Relaxed structures: amorphous Nb0.8Ca0.2O2.2 on GaN

The learned potential PET-MAD made the insulator by melting and quenching. DFT then relaxed each cell, the stacks only partly.

A cell of the glass alone (6 Ca, 24 Nb and 66 O atoms), relaxed in r2SCAN:
96
Lattice="13.2212 -0.9784 0.4627 -0.9784 10.4819 -0.1201 0.4627 -0.1201 12.4905" pbc="T T T"
Nb 0.795 9.48 0.141
O 8.553 6.735 0.344
O 10.661 1.804 0.668
Nb 2.904 1.976 0.692
O 2.677 8.505 0.731
O 8.601 9.59 0.807
O 7.052 -0.021 0.858
O 4.875 1.153 0.874
O 4.224 3.598 0.903
O 9.411 4.459 1.057
Nb 6.987 8.774 1.171
O 7.072 2.551 1.292
Ca 11.614 -0.13 1.473
O 1.989 0.402 1.696
O 0.292 8.18 1.738
Nb 10.513 3.016 2.052
Nb 8.708 6.114 2.12
O 2.354 5.886 2.261
Nb 2.039 7.619 2.268
Nb 5.987 0.739 2.422
O 12.054 3.68 2.395
O 2.374 2.609 2.484
O 7.219 4.972 2.618
O 7.522 7.572 2.746
O 5.649 9.228 2.726
O 10.242 6.391 2.942
Ca 3.761 4.352 3.147
O 10.647 1.193 3.263
O 5.484 2.603 3.286
O 12.918 -0.573 3.407
O 4.536 0.142 3.397
Nb 1.237 1.278 3.442
Nb 7.197 3.352 3.524
O 7.57 1.247 3.554
O 9.172 3.147 3.602
Ca 11.874 7.608 3.839
O 5.047 6.518 3.857
O 2.392 8.337 3.959
Nb 5.995 7.943 4.224
Nb 9.307 1.103 4.535
O 0.602 2.746 4.475
O 7.741 9.785 4.559
O 2.007 0.204 4.75
Nb 3.067 9.833 5.053
O 7.023 4.018 5.23
O 10.074 8.006 5.192
O 3.187 3.514 5.312
O 4.728 8.992 5.288
O -0.452 8.318 5.397
O 7.276 7.52 5.629
O 1.135 5.453 5.747
O 4.54 1.123 5.916
O 8.595 2.098 6.022
Nb 1.296 3.769 5.976
Nb 8.714 8.732 5.963
O 10.528 0.301 6.11
O 2.026 9.434 6.603
Nb 0.09 9.505 6.558
Nb 4.052 2.664 6.851
Nb 7.463 3.244 7.008
O 13.061 -0.474 7.156
O 5.514 3.738 7.213
O 12.839 2.262 7.436
Nb 11.675 0.889 7.582
O 2.315 3.128 7.641
O 8.631 4.38 7.823
O 8.969 8.57 7.878
O 7.072 1.932 8.327
O 10.338 2.134 8.332
O -0.318 8.761 8.257
O 4.261 1.687 8.583
O 11.619 4.565 8.989
Nb 10.084 3.851 9.147
O 11.541 0.048 9.325
Nb 9.557 9.027 9.641
Nb 5.823 1.35 9.711
O 1.118 0.552 9.828
O 5.759 -0.393 9.947
Ca 2.531 2.287 9.936
O 9.255 5.641 10.135
Nb -0.383 9.393 10.088
O 8.235 9.713 10.571
O 10.891 8.185 10.689
O 1.026 8.411 10.926
O 9.712 3.295 11.022
O 7.163 1.76 11.133
O 4.759 2.364 11.074
Nb 8.928 4.926 11.751
O 3.348 0.154 11.927
O 7.114 4.495 11.855
Ca 4.775 9.348 11.94
Ca 9.146 1.045 12.135
O 2.134 2.589 12.15
O 6.469 7.832 12.417
Nb 6.229 2.874 12.472
O 12.722 8.973 12.682

A cell of the glass alone (6 Ca, 24 Nb and 66 O atoms), relaxed in r2SCAN:
96
Lattice="11.9335 -0.1673 0.2009 -0.1673 12.1294 0.0182 0.2009 0.0182 11.341" pbc="T T T"
Nb 2.653 6.543 0.093
O 4.115 5.136 0.28
O 1.097 7.394 0.713
Nb 0.291 9.14 0.917
O 7.833 1.982 1.03
O 5.031 9.745 1.352
O 8.666 5.135 1.46
Nb 5.611 8.097 1.505
O 10.601 8.039 1.628
Nb 9.02 7.01 1.685
O 3.748 7.248 1.772
O 7.558 8.142 1.849
Nb 7.766 3.565 2.122
Ca 3.027 10.511 2.317
O 0.661 10.003 2.464
O 6.081 3.932 2.579
O 1.693 6.595 3.362
O 5.562 7.644 3.43
O 9.288 6.574 3.53
O 8.512 3.077 3.686
O 2.893 -0.018 3.849
Nb 3.516 7.098 3.84
O 3.345 9.093 4.074
Ca 5.207 3.431 4.527
O 4.112 5.52 4.47
O 6.294 10.218 4.455
O 0.158 2.51 4.606
O 9.281 9.096 4.945
Ca 11.467 9.981 4.861
O 5.517 0.899 5.029
O 3.157 2.546 4.974
Nb 0.745 6.373 5.026
O 11.504 7.77 5.041
Nb 9.554 7.358 5.234
Nb 6.281 8.369 5.152
O 1.643 4.731 5.304
Nb 3.334 0.667 5.445
Ca 9.969 2.876 5.357
O 10.867 5.294 5.404
O 7.528 7.097 5.493
O 2.364 7.345 5.672
Nb 1.349 2.9 5.85
Nb 6.117 11.528 5.831
O 4.724 7.751 5.883
O 1.386 10.081 5.929
Nb 2.967 9.332 6.036
O 4.052 10.984 6.023
O 7.985 11.83 6.122
O 1.719 1.019 6.39
O 5.958 4.477 6.403
Ca 3.834 5.652 6.824
O 6.46 9.502 6.835
O 10.211 1.219 7.02
O 8.873 4.037 7.032
O 0.43 6.362 7.102
O 10.625 10.406 7.075
O 9.571 6.814 7.151
O 4.255 1.432 7.295
O 11.74 3.435 7.323
Nb 10.868 5.163 7.452
Nb 9.398 11.721 7.47
O 2.559 3.814 7.631
Nb 7.17 4.248 7.734
O 5.87 11.726 7.821
O 3.307 9.026 7.916
O 6.652 2.67 8.622
Nb 6.676 9.956 8.663
Nb 4.883 0.961 8.903
O 4.823 5.112 8.941
O 1.281 10.126 8.926
O 8.195 11.055 8.882
Ca 11.203 1.936 9.036
O 7.449 5.697 8.964
O 7.634 8.363 8.969
O 10.458 8.456 9.102
O 10.236 5.442 9.192
Nb 9.091 7.099 9.207
Nb 11.411 10.095 9.235
O 10.722 11.823 9.18
Nb 2.644 3.584 9.444
O 3.508 11.704 9.445
Nb 3.189 9.831 9.662
O 9.108 1.988 9.755
O 1.236 2.569 9.784
O 5.195 9.779 9.787
O 4.088 2.408 9.914
O 6.366 0.659 10.275
O 2.086 5.232 10.326
O 3.42 7.771 10.257
Nb 7.517 2.095 10.527
Nb 5.775 5.355 10.495
O 6.878 3.927 11.043
O 9.097 7.075 11.031
O 6.106 7.109 11.234
O 11.497 10.01 11.159
O 2.284 9.859 11.39

A cell of the glass alone (6 Ca, 24 Nb and 66 O atoms), relaxed in r2SCAN:
96
Lattice="12.3485 0.0746 -0.0947 0.0746 11.8737 0.0384 -0.0947 0.0384 11.8052" pbc="T T T"
Nb 5.694 0.246 0.155
O 10.048 10.704 0.238
O 1.398 1.42 0.27
O 4.422 7.228 0.509
O 9.24 7.046 0.594
O 11.279 1.451 0.728
O 1.019 10.764 0.704
O 7.107 1.075 0.793
O 3.976 0.888 1.015
Nb 11.452 9.947 0.989
O 7.05 5.461 1.101
Nb 2.979 10.755 1.096
O 5.26 10.56 1.264
O 3.2 3.453 1.395
Ca 4.932 4.881 1.519
O 7.257 8.503 1.686
Nb 0.409 0.644 1.873
O 3.031 9.199 1.854
O 10.761 8.581 2.02
Nb 8.879 8.017 2.345
Nb 3.008 1.96 2.432
O 11.74 11.224 2.488
O 2.368 11.836 2.592
Ca 5.055 8.532 2.72
O 1.067 2.05 2.934
O 6.602 3.734 3.2
O 5.488 6.321 3.328
O 8.575 6.49 3.379
O 8.876 9.448 3.695
O 4.103 2.188 3.81
Nb 6.98 5.403 3.777
O 7.779 0.32 4.389
O 6.332 9.721 4.47
O 3.779 8.994 4.606
Ca 6.15 1.979 4.677
Nb 8.047 10.54 4.99
O 6.933 5.088 5.616
Nb 4.861 9.743 5.735
O 4.515 11.75 5.685
O 9.64 10.419 6.242
O 1.617 0.67 6.747
O 9.869 7.194 6.721
O 5.543 8.242 6.804
O 6.998 10.742 6.783
O 6.177 2.8 6.863
Nb 3.404 0.296 7.183
O 3.574 10.03 7.33
O 11.219 0.606 7.45
Nb 6.695 4.555 7.499
Nb 10.433 10.828 7.834
O 3.879 1.965 7.859
O 8.59 3.998 7.93
O 5.264 5.727 7.941
O 7.555 6.422 7.905
Nb 9.224 7.508 8.272
O 0.066 10.275 8.315
Nb 0.609 0.422 8.435
Nb 5.994 7.489 8.444
O 7.727 8.853 8.523
O 5.174 11.718 8.465
O 11.448 4.55 8.721
Nb 6.948 10.815 8.674
Nb 5.675 1.966 8.76
O 10.485 8.998 8.791
O 7.252 0.983 8.888
O 0.073 6.944 9.004
O 9.009 11.179 8.954
O 2.478 11.518 8.958
O 2.159 4.607 9.118
O 6.244 3.68 9.235
O 1.017 1.996 9.338
O 5.546 9.397 9.25
Nb 3.543 9.8 9.289
Nb 9.732 4.174 9.352
O 4.09 7.605 9.394
O 9.555 6.197 9.647
Nb 0.035 8.676 9.565
O 1.939 8.928 9.68
Nb 0.671 5.177 9.823
O 11.853 0.266 10.036
O 10.266 2.449 10.092
O 6.741 7.035 10.422
O 4.96 1.594 10.524
O 6.792 11.059 10.77
Nb 12.044 1.982 10.879
Ca 2.919 2.83 10.9
Nb 3.499 6.484 10.877
Ca 8.787 0.636 10.995
O 8.638 4.294 10.969
O 3.745 10.532 11.005
O 0.253 3.815 11.112
O 4.181 4.83 11.073
O 1.64 6.337 11.141
O 11.96 8.862 11.234
Nb 7.958 5.989 11.499
Ca 6.012 8.967 11.558

A cell of the glass alone (6 Ca, 24 Nb and 66 O atoms), relaxed in r2SCAN:
96
Lattice="11.5437 -0.1155 -0.1731 -0.1155 12.5313 -0.008 -0.1731 -0.008 12.1564" pbc="T T T"
O 0.115 4.027 0.075
Nb 11.075 12.408 0.198
O 9.589 0.875 0.327
O 9.856 8.741 0.317
O 3.953 0.478 0.624
O 6.929 0.669 0.565
O 1.439 11.695 0.566
Nb 5.474 1.845 0.664
O 11.067 6.123 0.891
O 4.285 5.488 0.971
Ca 2.199 2.627 1.125
Nb 8.348 1.822 1.437
O 6.841 3.016 1.353
O 9.474 3.376 1.552
O 3.816 9.935 1.603
Nb 2.947 11.582 1.557
Nb 10.208 7.614 1.664
Nb 11.222 4.085 1.913
O 1.721 4.856 2.009
O 2.094 7.593 2.136
O 11.127 12.072 2.083
O 4.338 2.557 2.221
Nb 3.226 5.928 2.313
O 0.437 2.681 2.602
O 8.798 7.033 2.698
O 11.18 8.625 2.906
O 1.669 10.478 2.904
O 9.194 10.589 3.023
O 8.425 1.069 3.118
Nb 3.04 8.859 3.105
Nb 11.306 10.523 3.203
O 4.312 7.477 3.307
O 3.334 12.392 3.286
O 6.083 11.972 3.368
O 10.618 5.085 3.458
O 3.733 4.803 3.831
Nb 7.937 11.594 3.907
Nb 4.763 3.264 3.962
O 6.496 3.719 3.996
O 4.397 9.99 4.431
Nb 9.225 6.049 4.457
Nb 4.626 11.991 4.606
O 7.306 6.287 4.732
O 4.523 1.514 4.935
O 2.208 8.731 4.906
Ca 6.037 8.169 4.986
O 11.343 10.752 4.951
O 7.253 10.369 5.131
Ca 9.085 2.278 5.228
O 8.834 -0.052 5.386
O 8.746 4.523 5.548
O 10.034 7.259 5.463
O 4.986 3.675 6.029
Nb 6.733 4.806 5.957
O 6.179 0.076 6.126
O 5.257 6.193 6.053
O 3.577 11.498 6.217
Nb 3.186 9.632 6.252
Ca 10.782 9.13 6.482
O 10.756 1.845 6.636
O 7.255 2.733 6.62
Nb 5.593 1.889 6.688
O 4.444 8.504 6.941
Nb 7.812 11.567 6.965
O 7.154 7.962 7.122
O 8.792 10.063 7.257
O 1.789 9.644 7.564
O 6.842 5.324 7.762
Nb 5.435 6.707 7.908
O 8.911 0.214 8.019
Nb 10.764 0.997 8.188
O 6.516 10.792 8.207
O 4.829 1.757 8.28
O 0.007 11.939 8.463
Nb 7.246 9.079 8.576
O 10.896 9.302 8.682
O 4.267 5.779 8.878
O 1.079 1.865 9.013
Nb 1.25 10.662 9.154
O 5.881 8.032 9.338
O 2.619 11.72 9.565
O 10.257 2.071 9.665
O 0.165 4.724 9.817
Ca 3.302 1.355 9.867
O 8.593 9.007 9.891
Nb 0.436 2.927 10.448
Nb 10.458 9.155 10.453
O 10.888 7.287 10.588
O 0.901 9.761 10.748
Ca 3.801 4.889 10.916
O 2.274 3.157 11.023
O 10.356 11.07 11.188
O 4.881 2.638 11.274
Nb 0.25 5.862 11.355
O 1.959 6.228 11.443
O 0.477 1.429 11.872

A cell of the glass alone (6 Ca, 24 Nb and 66 O atoms), relaxed in r2SCAN:
96
Lattice="12.0462 -0.2 0.1316 -0.2 12.184 0.3298 0.1316 0.3298 11.8943" pbc="T T T"
Nb 6.948 8.035 0.418
O 11.588 7.677 0.809
O 8.866 8.611 0.801
Ca 6.386 2.184 0.914
O 7.042 6.417 0.941
Nb 10.44 9.443 1.302
Nb 1.159 8.132 1.415
O 1.784 6.361 1.81
Nb 3.667 11.533 1.781
O 8.237 1.436 1.907
O 5.293 0.348 2.05
O 6.644 9.287 2.008
O 0.308 9.804 2.18
O 2.435 0.161 2.303
O 9.673 11 2.263
O 5.381 3.132 2.627
O 3.698 9.953 2.69
Nb 9.206 0.308 2.897
O 10.5 8.251 3.364
O 10.608 1.47 3.476
O 1.55 8.082 3.543
O 7.079 11.539 3.614
O 3.166 4.438 3.718
Nb 2.089 5.98 3.701
Nb 6.871 9.603 3.796
O 9.115 5.44 3.985
O 3.804 7.143 4.025
Nb 5.903 0.667 4.114
O 7.29 7.655 4.07
O 4.014 1.3 4.211
O 0.466 5.16 4.155
Nb -0.02 9.5 4.168
Nb 2.344 0.22 4.333
Nb 4.78 3.551 4.265
Nb 9.132 7.185 4.271
Nb 3.278 8.902 4.445
O 1.749 10.425 4.521
O 0.896 1.118 4.622
O 5.272 9.357 4.687
O 6.556 2.245 4.844
O 5.833 4.909 4.83
O 8.981 0.257 4.866
O 10.993 10.655 4.871
O 8.482 9.733 4.974
Nb 10.707 1.603 5.43
Ca 5.577 7.034 5.643
Ca 7.942 4.345 5.669
O 2.01 6.184 5.731
O 11.943 8.149 5.774
O 5.672 11.941 5.929
O 11.957 2.955 6.023
O 9.286 2.558 6.077
Nb 0.604 4.887 6.142
O 9.412 7.204 6.053
O 3.909 3.093 6.214
O 3.227 8.732 6.216
Nb 9.411 10.808 6.292
O 2.696 11.883 6.469
O 10.805 0.136 6.588
Ca 7.383 1.286 6.881
O 11.35 5.663 7.092
O 7.177 6.181 7.217
O 4.568 6.028 7.414
Nb 10.973 7.616 7.404
O 10.259 9.504 7.428
O 6.696 3.532 7.515
O 8.03 11.216 7.46
O 1.793 4.416 7.636
Nb 3.126 3.041 7.843
Ca 2.6 7.225 7.804
O 7.068 8.855 7.945
O 1.794 1.674 8.027
Nb 5.758 4.91 8.303
Nb 2.307 12.057 8.286
O 0.276 8.103 8.425
O 4.146 1.262 8.575
Nb 7.693 7.245 8.731
O 0.818 11.188 8.659
O 6.774 0.158 8.788
O 9.546 7.21 8.779
O 4.281 3.898 9.089
Nb 7.31 10.405 9.195
O 3.5 11.015 9.428
O 3.662 8.235 9.574
Ca 11.094 9.987 9.604
O 6.689 5.846 9.684
Nb 5.182 0.264 9.837
O 8.866 10.638 9.958
O 7.422 8.43 10.363
O 5.751 10.506 10.438
Nb 3.953 9.442 10.824
O 5.658 1.517 11.031
O 11.176 10.556 11.747
O 3.845 11.578 11.826
O 5.121 8.557 11.978
O 2.362 9.181 11.967

A cell of the glass alone (6 Ca, 24 Nb and 66 O atoms), relaxed in r2SCAN:
96
Lattice="11.457 -0.4863 0.5993 -0.4863 12.0962 0.5034 0.5993 0.5034 12.144" pbc="T T T"
Nb 4.737 1.864 0.561
O 3.023 2.024 0.926
O 6.18 8.55 1.047
O 8.915 6.737 1.191
O 0.129 5.593 1.34
O 8.84 4.25 1.556
O 6.402 6.165 1.692
O 2.393 7.471 1.74
Nb 4.546 7.206 2.06
O 5.79 1.868 2.267
Nb 7.863 5.493 2.639
Nb 1.026 6.605 2.656
O 4.153 5.788 3.041
O 4.485 8.532 3.244
O 7.079 4.21 3.753
O 8.073 7.029 3.895
O 11.22 7.382 3.864
O 9.538 5.03 3.968
Nb 6.128 2.272 4.057
O 1.448 5.686 4.142
O 4.779 3.193 4.687
O 8.087 2.262 4.799
Nb 9.652 7.1 4.929
O 5.879 0.694 5.088
Ca 3.581 5.05 5.096
Nb 8.648 4.091 5.349
Ca 4.528 9.319 5.35
O 6.811 9.696 5.592
O 9.427 8.74 5.745
O 5.189 6.984 5.836
O 2.237 10.191 5.791
O 8.929 11.87 5.795
O 2.106 3.35 5.931
O 9.867 3.014 6.336
Ca 0.33 4.931 6.313
O 9.889 5.847 6.26
O 7.291 4.856 6.362
Nb 8.269 10.199 6.426
Nb 8.786 1.213 6.505
Nb 5.775 0.131 6.99
O 2.422 5.8 7.114
O 4.297 1.573 7.229
Nb 5.996 6.16 7.197
O 7.283 1.974 7.27
Nb 1.257 10.064 7.264
O 4.587 10.644 7.271
Nb 2.607 2.375 7.35
O 1.134 8.168 7.389
O 7.15 11.656 7.437
O 4.819 4.642 7.464
O 1.296 1.093 7.702
O 10.886 10.054 7.766
O 9.896 0.75 7.969
O 7.584 6.957 8.011
O 8.374 9.629 8.318
Nb 3.37 5.621 8.626
O 4.833 6.863 8.628
Ca 5.883 2.929 8.741
O 2.176 10.939 8.722
O 11.6 2.878 8.847
O 2.821 3.577 8.802
O 9.034 4.431 8.832
O 5.917 0.367 9.006
O 11.497 5.356 9.132
Nb 0.574 7.524 9.134
Nb 11.097 1.046 9.438
O 9.825 7.464 9.411
O 0.274 9.494 9.389
Nb 8.326 6.052 9.489
Nb 9.816 9.463 9.46
O 2.377 7.1 9.615
O 6.628 5.024 9.683
Nb 10.446 3.876 10.088
O 3.213 0.499 10.293
O 0.858 1.25 10.317
O 10.549 11.146 10.289
Nb 1.126 11.444 10.28
O 9.847 2.126 10.484
O 3.936 5.027 10.576
O 5.089 2.379 10.789
Ca 2.652 2.717 10.977
O 9.509 5.372 11.083
O 7.302 6.946 11.05
Nb 4.523 12.079 11.126
O 8.866 9.319 11.18
O 4.321 10.312 11.22
Nb 5.537 5.654 11.277
Ca 2.951 8.55 11.536
O 1.391 10.365 11.632
O 11.587 4.078 11.704
O 11.703 6.955 11.683
O 4.81 7.173 12.157
O 5.667 0.475 12.361
Nb 8.056 8.135 12.383
O 5.938 4.345 12.468
Nb 10.848 5.565 12.669

A periodic stack with two interfaces, and hydrogen caps where the channel is cut (7 Ca, 120 Ga, 18 H, 120 N, 28 Nb and 86 O atoms), relaxed in r2SCAN:
379
Lattice="9.5674 5.5237 0 -9.5674 5.5237 0 0 0 51.3284" pbc="T T T"
Ga 1.604 2.756 0.019
Ga -6.386 5.505 0.027
Ga 0.003 5.496 0.024
Ga 3.185 5.516 0.018
Ga 6.386 5.505 0.004
Ga 4.771 8.246 -0.004
Ga -4.777 8.252 0.035
Ga 1.6 8.27 0.048
Ga 0.003 11.029 -0.001
N -3.166 1.839 0.587
N 0.019 1.821 0.625
N -4.781 4.577 0.603
N -1.585 4.556 0.621
N 4.778 4.583 0.616
N -3.173 7.332 0.62
N -0.005 7.345 0.617
N 1.603 4.591 0.66
N -6.38 7.348 0.665
N 3.183 7.342 0.673
N -1.585 10.113 0.659
N 1.591 10.113 0.661
Ga -3.18 1.845 2.566
Ga -0.001 1.84 2.582
Ga 3.186 1.84 2.604
Ga -7.976 4.605 2.602
Ga -4.783 4.601 2.579
Ga -1.594 4.592 2.577
Ga 1.596 4.602 2.602
Ga 4.782 4.602 2.587
Ga -3.184 7.36 2.583
Ga -0.003 7.364 2.585
Ga 3.188 7.362 2.609
Ga -1.591 10.125 2.594
N 0 0 3.237
N -4.784 2.762 3.237
N -1.595 2.762 3.237
N 1.595 2.762 3.237
N 4.784 2.762 3.237
N -6.378 5.524 3.237
N -3.189 5.524 3.237
N 0 5.524 3.237
N 3.189 5.524 3.237
N 6.378 5.524 3.237
N -1.595 8.286 3.237
N 1.595 8.286 3.237
Ga 0 0 5.194
Ga -4.784 2.762 5.194
Ga -1.595 2.762 5.194
Ga 1.595 2.762 5.194
Ga 4.784 2.762 5.194
Ga -6.378 5.524 5.194
Ga -3.189 5.524 5.194
Ga 0 5.524 5.194
Ga 3.189 5.524 5.194
Ga 6.378 5.524 5.194
Ga -1.595 8.286 5.194
Ga 1.595 8.286 5.194
N -3.189 1.841 5.835
N 0 1.841 5.835
N 3.189 1.841 5.835
N -7.973 4.603 5.835
N -4.784 4.603 5.835
N -1.595 4.603 5.835
N 1.595 4.603 5.835
N 4.784 4.603 5.835
N 7.973 4.603 5.835
N -3.189 7.365 5.835
N 0 7.365 5.835
N 3.189 7.365 5.835
Ga -3.189 1.841 7.792
Ga 0 1.841 7.792
Ga 3.189 1.841 7.792
Ga -7.973 4.603 7.792
Ga -4.784 4.603 7.792
Ga -1.595 4.603 7.792
Ga 1.595 4.603 7.792
Ga 4.784 4.603 7.792
Ga 7.973 4.603 7.792
Ga -3.189 7.365 7.792
Ga 0 7.365 7.792
Ga 3.189 7.365 7.792
N 0 0 8.432
N -4.784 2.762 8.432
N -1.595 2.762 8.432
N 1.595 2.762 8.432
N 4.784 2.762 8.432
N -6.378 5.524 8.432
N -3.189 5.524 8.432
N 0 5.524 8.432
N 3.189 5.524 8.432
N 6.378 5.524 8.432
N -1.595 8.286 8.432
N 1.595 8.286 8.432
Ga 0 0 10.389
Ga -4.784 2.762 10.389
Ga -1.595 2.762 10.389
Ga 1.595 2.762 10.389
Ga 4.784 2.762 10.389
Ga -6.378 5.524 10.389
Ga -3.189 5.524 10.389
Ga 0 5.524 10.389
Ga 3.189 5.524 10.389
Ga 6.378 5.524 10.389
Ga -1.595 8.286 10.389
Ga 1.595 8.286 10.389
N -3.189 1.841 11.029
N 0 1.841 11.029
N 3.189 1.841 11.029
N -7.973 4.603 11.029
N -4.784 4.603 11.029
N -1.595 4.603 11.029
N 1.595 4.603 11.029
N 4.784 4.603 11.029
N 7.973 4.603 11.029
N -3.189 7.365 11.029
N 0 7.365 11.029
N 3.189 7.365 11.029
H -3.189 1.841 12.049
H 0 1.841 12.049
H 3.189 1.841 12.049
H -7.973 4.603 12.049
H -1.595 4.603 12.049
H 4.784 4.603 12.049
H -3.189 7.365 12.049
H 0 7.365 12.049
H 3.189 7.365 12.049
H -3.189 1.841 16.009
H 0 1.841 16.009
H 3.189 1.841 16.009
H -7.973 4.603 16.009
H -1.595 4.603 16.009
H 4.784 4.603 16.009
H -3.189 7.365 16.009
H 0 7.365 16.009
H 3.189 7.365 16.009
N -3.189 1.841 17.029
N 0 1.841 17.029
N 3.189 1.841 17.029
N -7.973 4.603 17.029
N -4.784 4.603 17.029
N -1.595 4.603 17.029
N 1.595 4.603 17.029
N 4.784 4.603 17.029
N 7.973 4.603 17.029
N -3.189 7.365 17.029
N 0 7.365 17.029
N 3.189 7.365 17.029
Ga 0 0 17.669
Ga -4.784 2.762 17.669
Ga -1.595 2.762 17.669
Ga 1.595 2.762 17.669
Ga 4.784 2.762 17.669
Ga -6.378 5.524 17.669
Ga -3.189 5.524 17.669
Ga 0 5.524 17.669
Ga 3.189 5.524 17.669
Ga 6.378 5.524 17.669
Ga -1.595 8.286 17.669
Ga 1.595 8.286 17.669
N 0 0 19.626
N -4.784 2.762 19.626
N -1.595 2.762 19.626
N 1.595 2.762 19.626
N 4.784 2.762 19.626
N -6.378 5.524 19.626
N -3.189 5.524 19.626
N 0 5.524 19.626
N 3.189 5.524 19.626
N 6.378 5.524 19.626
N -1.595 8.286 19.626
N 1.595 8.286 19.626
Ga -3.189 1.841 20.266
Ga 0 1.841 20.266
Ga 3.189 1.841 20.266
Ga -7.973 4.603 20.266
Ga -4.784 4.603 20.266
Ga -1.595 4.603 20.266
Ga 1.595 4.603 20.266
Ga 4.784 4.603 20.266
Ga 7.973 4.603 20.266
Ga -3.189 7.365 20.266
Ga 0 7.365 20.266
Ga 3.189 7.365 20.266
N -3.189 1.841 22.223
N 0 1.841 22.223
N 3.189 1.841 22.223
N -7.973 4.603 22.223
N -4.784 4.603 22.223
N -1.595 4.603 22.223
N 1.595 4.603 22.223
N 4.784 4.603 22.223
N 7.973 4.603 22.223
N -3.189 7.365 22.223
N 0 7.365 22.223
N 3.189 7.365 22.223
Ga 0 0 22.863
Ga -4.784 2.762 22.863
Ga -1.595 2.762 22.863
Ga 1.595 2.762 22.863
Ga 4.784 2.762 22.863
Ga -6.378 5.524 22.863
Ga -3.189 5.524 22.863
Ga 0 5.524 22.863
Ga 3.189 5.524 22.863
Ga 6.378 5.524 22.863
Ga -1.595 8.286 22.863
Ga 1.595 8.286 22.863
N 0 0 24.82
N -4.784 2.762 24.82
N -1.595 2.762 24.82
N 1.595 2.762 24.82
N 4.784 2.762 24.82
N -6.378 5.524 24.82
N -3.189 5.524 24.82
N 0 5.524 24.82
N 3.189 5.524 24.82
N 6.378 5.524 24.82
N -1.595 8.286 24.82
N 1.595 8.286 24.82
Ga 4.79 4.605 25.438
Ga -3.191 1.848 25.482
Ga -0.007 1.847 25.47
Ga 3.183 1.843 25.474
Ga -7.976 4.615 25.487
Ga -4.782 4.606 25.471
Ga -1.596 4.606 25.502
Ga 1.585 4.603 25.474
Ga 7.974 4.607 25.485
Ga -3.18 7.362 25.491
Ga 0 7.362 25.453
Ga 3.199 7.374 25.459
N -3.203 1.868 27.437
N -0.023 1.883 27.391
N 3.173 1.858 27.434
N -4.786 4.629 27.399
N 1.577 4.622 27.435
N 4.791 4.616 27.36
N 7.971 4.625 27.444
N 0.017 7.37 27.38
N 3.216 7.398 27.409
N -7.983 4.643 27.462
N -1.596 4.629 27.476
N -3.16 7.374 27.468
Ga 4.785 2.772 27.998
Ga 3.19 5.545 27.961
Ga 6.364 5.545 28.03
Ga 1.609 8.305 27.987
Ga -0.014 0.069 28.119
Ga -4.785 2.814 28.104
Ga -1.604 2.775 28.1
Ga 1.57 2.773 28.076
Ga -6.366 5.544 28.073
Ga -3.211 5.527 28.132
Ga 0.001 5.554 28.092
Ga -1.545 8.304 28.068
O 4.759 2.982 29.825
O 3.347 5.422 29.782
O 1.599 8.086 29.818
O -0.181 0.363 29.898
O 1.322 2.723 29.887
O -6.085 5.483 29.902
O 6.198 5.594 29.915
O -1.117 8.367 29.881
O -1.732 2.755 29.962
O -4.653 2.996 29.957
O -3.352 5.415 29.962
O -0.07 5.821 29.973
Nb 4.603 4.544 30.788
Nb 0.278 7.449 30.9
Nb -4.864 4.876 31.137
Nb -3.256 1.99 31.171
Nb 0.156 2.007 31.155
Ca -1.487 10.185 31.186
Ca -1.66 4.903 31.466
O 4.882 6.387 31.942
O -1.773 1.231 31.986
O 6.202 3.668 32.038
O -3.486 3.564 32.119
O 0.43 9.178 32.103
O -0.138 3.454 32.155
O 3.507 4.366 32.336
O 1.665 6.751 32.289
O -1.426 7.082 32.283
O 1.2 0.881 32.385
O -4.068 6.228 32.361
O -6.344 4.505 32.458
Nb 3.207 6.171 33.06
Nb -3.061 7.735 33.079
Nb -8.119 4.716 33.183
O 4.12 7.614 34.044
O -4.713 8.132 34.282
O -0.16 10.697 34.348
O 2.713 5.22 34.613
O -2.128 8.51 34.622
O 2.006 9.2 34.877
Nb 3.611 3.577 35.233
Nb 3.592 8.521 35.598
Nb -1.371 10.008 35.591
O 2.675 2.321 36.103
O -5.187 4.487 36.216
O 6.874 5.886 36.209
O 4.531 4.416 36.581
O 4.057 7.104 36.823
O -0.339 9.448 36.833
Ca -5.88 6.357 37.413
Nb 5.484 5.916 37.49
O 6.728 4.204 38.1
O -3.429 1.983 38.536
O -4.618 7.805 39.004
O 4.873 5.296 39.296
O -6.222 5.705 39.579
Nb 6.102 3.941 39.768
Nb -3.972 3.027 40.005
O -3.511 4.931 39.998
O 3.817 8.67 40.108
Nb -4.465 6.535 40.413
O -1.663 9.904 40.428
O 1.093 9.092 40.844
Nb -6.989 4.676 41.089
O -3.335 7.845 41.156
O -3.387 2.323 41.577
O 5.738 4.913 41.816
O -8.329 5.825 41.8
Nb -0.362 10.157 41.755
O -5.558 6.381 41.931
O 8.244 6.203 42.578
O -6.14 4.13 42.696
Nb 6.33 6.256 42.911
O -0.739 9.225 43.256
Ca -3.38 8.625 43.425
Nb -5.396 5.555 43.856
O -3.816 6.388 43.903
O 4.779 7.089 43.974
O 6.6 5.158 44.386
O 4.18 3.463 44.541
O 1.395 3.864 44.515
O -2.425 2.421 44.588
O -6.81 6.541 44.613
Ca 8.676 5.461 45.007
O -4.874 4.153 45.113
Ca -0.739 3.863 45.168
Nb 2.688 2.881 45.251
Nb -4.09 2.49 45.388
O 0.132 1.86 45.944
O 4.622 6.946 46.892
O -1.694 5.697 47.025
O -2.925 3.295 47.094
O -5.245 6.889 47.06
O -2.75 9.239 47.084
O 2.614 3.388 47.235
O 1.865 6.228 47.334
O 2.874 9 47.343
O 0.048 9.586 47.267
O 8.013 6.229 47.372
O -0.043 3.775 47.464
O -7.949 6.294 47.619
Nb -0.089 1.749 47.778
Ca -3.116 7.22 47.926
Nb -1.954 4.343 48.208
Nb 3.408 7.344 48.19
Nb 1.507 9.9 48.291
Nb 7.699 4.519 48.396
Nb 1.507 4.764 48.358
Nb -6.292 7.293 48.438
O -1.271 2.714 49.372
O 1.72 2.881 49.481
O -3.028 5.33 49.463
O 0.085 5.318 49.505
O 6.45 5.32 49.522
O -6.576 5.599 49.509
O 2.975 5.613 49.476
O -4.897 7.953 49.531
O 4.521 7.988 49.517
O -1.666 8.415 49.464
O 1.67 8.417 49.531
O -0.025 10.968 49.461
Ga -1.546 2.719 51.229
Ga -3.173 5.484 51.311
Ga -1.589 8.281 51.301
